Relaxed point defects in La2GaAlO6 (R-3)

Each is one defect in a periodic cell, named by the atoms that it adds and removes. Nearby atoms may have rearranged, and its site needn't be the most stable one. Unless it was free, the lattice is the bulk crystal's, which may come from another functional.

Ca in place of one La atom (Al8CaGa8La15O48, charge -1), relaxed in r2SCAN:
80
Lattice="-5.4492 3.1461 8.8225 -5.4492 -3.1461 -8.8225 0 -6.2922 8.8225" pbc="T T T"
Ga -5.448 -3.149 -8.808
Ca -5.444 -3.146 -5.485
Ga -5.442 -6.268 -4.426
Ga -8.152 -1.595 -4.425
Ga -2.751 -1.584 -4.424
O -5.719 -4.712 -3.255
O -3.978 -2.608 -3.274
O -6.667 -2.143 -3.258
Al -5.449 -3.15 -2.215
La -5.445 -6.297 -1.103
O -4.247 -4.149 -1.114
O -6.908 -3.677 -1.099
La -8.173 -1.575 -1.104
O -5.174 -1.605 -1.115
La -2.723 -1.575 -1.104
Ga -5.451 0.001 0
O -5.719 -7.82 1.088
O -3.976 -5.762 1.121
O -6.646 -5.291 1.126
O -8.45 -3.133 1.138
La -5.45 -3.147 1.102
O -3.007 -3.118 1.128
O -6.712 -1.051 1.114
O -1.284 -1.056 1.068
O -9.36 -0.588 1.085
O -3.935 -0.564 1.137
Al -5.444 -6.318 2.211
Al -8.195 -1.568 2.212
Al -2.705 -1.561 2.212
O -4.259 -7.318 3.284
O -6.922 -6.806 3.295
O -5.169 -4.75 3.287
La -8.172 -4.721 3.308
La -2.724 -4.725 3.308
O -6.974 -2.578 3.292
O -1.532 -2.602 3.279
O -9.648 -2.08 3.298
O -4.185 -2.099 3.305
O -7.877 -0.027 3.278
La -5.447 -0.003 3.308
O -2.417 -0.032 3.282
Ga -5.447 -3.148 4.417
O -8.447 -6.274 5.531
La -5.449 -6.323 5.49
O -3.001 -6.258 5.524
O -6.7 -4.206 5.523
O -1.255 -4.19 5.515
O -9.365 -3.722 5.521
O -3.918 -3.703 5.537
La -8.198 -1.557 5.49
O -5.74 -1.55 5.54
La -2.694 -1.558 5.488
O -3.994 0.519 5.507
O -6.658 1.003 5.528
Al -8.168 -4.724 6.613
Al -2.723 -4.717 6.613
Al -5.452 -0.004 6.613
O -6.973 -5.729 7.697
O -1.516 -5.723 7.682
O -9.637 -5.254 7.695
O -4.184 -5.252 7.71
O -7.899 -3.175 7.693
La -5.449 -3.15 7.72
O -2.44 -3.175 7.693
O -4.244 -1.003 7.695
O -6.913 -0.525 7.712
O -5.174 1.548 7.678
Ga -8.168 -1.574 8.822
Ga -2.724 -1.58 8.822
La -8.202 -4.737 9.939
O -5.743 -4.693 9.944
La -2.695 -4.737 9.941
O -3.979 -2.636 9.927
O -6.641 -2.132 9.943
La -5.448 0.031 9.939
Al -5.448 -3.149 11.019
O -4.244 -4.156 12.102
O -6.912 -3.677 12.118
O -5.168 -1.602 12.101
La -5.448 -3.148 14.331

Ca in place of one La atom (Al8CaGa8La15O48, charge +1), loosely relaxed in r2SCAN:
80
Lattice="-5.4492 3.1461 8.8225 -5.4492 -3.1461 -8.8225 0 -6.2922 8.8225" pbc="T T T"
Ca -5.57 -3.408 -5.361
Ga -5.447 -6.287 -4.402
O -4.04 -2.548 -3.45
O -6.669 -2.139 -3.297
O -5.698 -4.709 -3.248
Al -5.438 -3.112 -2.247
La -5.435 -6.226 -1.151
O -4.183 -4.076 -1.178
O -5.156 -1.581 -1.155
O -6.874 -3.662 -1.111
La -8.156 -1.593 -1.106
La -2.695 -1.565 -1.054
Ga -8.169 -4.704 0.003
Ga -10.846 -0.083 0.015
O -9.314 -0.628 1.049
O -4.01 -5.723 1.132
O -6.63 -5.271 1.071
O -8.408 -3.131 1.134
La -5.425 -3.084 1.058
O -2.957 -3.117 1.138
O -1.244 -1.06 1.094
O -6.681 -1.027 1.106
O -3.915 -0.604 1.1
O -5.568 -7.881 1.339
Al -5.545 -6.115 2.197
Al -8.17 -1.564 2.206
Al -2.697 -1.554 2.212
O -4.705 -7.758 2.598
O -7.015 -6.715 3.248
O -2.502 0.018 3.242
La -8.246 -4.661 3.319
La -2.672 -4.642 3.322
O -6.91 -2.595 3.26
O -1.499 -2.508 3.325
O -9.593 -2.154 3.311
O -4.161 -2.147 3.295
O -7.844 -0.036 3.295
La -5.402 -0.038 3.322
O -5.103 -4.856 3.394
Ga -8.16 -7.855 4.4
Ga -5.435 -3.157 4.429
Ga -8.059 1.501 4.484
O -3.013 -6.291 5.511
O -6.721 -4.162 5.533
O -9.388 -3.739 5.533
La -8.179 -1.569 5.488
La -2.728 -1.551 5.532
O -5.71 -1.541 5.54
O -3.974 0.527 5.53
O -8.434 -6.263 5.571
La -5.494 -6.281 5.582
O -1.261 -4.19 5.557
O -3.919 -3.7 5.554
O -6.612 0.999 5.552
Al -8.178 -4.704 6.626
Al -2.724 -4.689 6.643
Al -5.434 -0.003 6.622
O -6.954 -5.695 7.703
O -9.663 -5.228 7.733
O -4.177 -5.244 7.708
O -7.924 -3.161 7.695
La -5.451 -3.124 7.717
O -2.463 -3.127 7.693
O -4.236 -0.974 7.718
O -6.886 -0.523 7.72
O -5.184 1.563 7.655
O -1.502 -5.622 7.841
Ga -5.429 -6.281 8.82
Ga -8.165 -1.567 8.827
La -8.131 -4.741 9.878
O -6.633 -2.164 9.916
La -5.424 0.007 9.934
O -5.655 -4.696 9.965
La -2.777 -4.719 9.981
O -3.971 -2.6 9.979
Al -5.478 -3.147 11.032
O -7.091 -3.697 12.048
O -5.275 -1.607 12.12
O -4.339 -4.116 12.186
La -5.406 -3.124 14.36
